Relaxed crystal structures

LiCa2SiN3 (C2/m), relaxed in HSE06:
{"group": "C2/m", "cell": {"a": 6.014, "b": 9.851, "c": 6, "beta": 100.79}, "sites": [["Ca", "4g", 0, 0.2839, 0], ["Ca", "4h", 0, 0.1855, 0.5], ["Li", "4i", 0.5965, 0, 0.361], ["Si", "4i", 0.1682, 0, 0.1533], ["N", "4i", 0.8649, 0, 0.1534], ["N", "8j", 0.2951, 0.1438, 0.2759]]}

CaSiN2 (Pna21), relaxed in HSE06:
{"group": "Pna2_1", "cell": {"a": 5.287, "b": 7.256, "c": 5.167}, "sites": [["Ca", "4a", 0.0681, 0.621, 0.01], ["Si", "4a", 0.0569, 0.1257, 0.0384], ["N", "4a", 0.0142, 0.0728, 0.3652], ["N", "4a", 0.3759, 0.1774, 0.9761]]}

CaSiN2 (P41212), relaxed in HSE06:
{"group": "P4_12_12", "cell": {"a": 5.188, "c": 7.356}, "sites": [["Ca", "4a", 0.7841, 0.7841, 0], ["Si", "4a", 0.1979, 0.1979, 0], ["N", "8b", 0.3705, 0.2615, 0.8023]]}

CaSiN2 (P212121), relaxed in HSE06:
{"group": "P2_12_12_1", "cell": {"a": 5.203, "b": 5.219, "c": 7.024}, "sites": [["Ca", "4a", 0.0297, 0.2489, 0.375], ["Si", "4a", 0.0012, 0.7654, 0.6249], ["N", "4a", 0.1445, 0.0342, 0.7312], ["N", "4a", 0.2368, 0.3931, 0.0218]]}
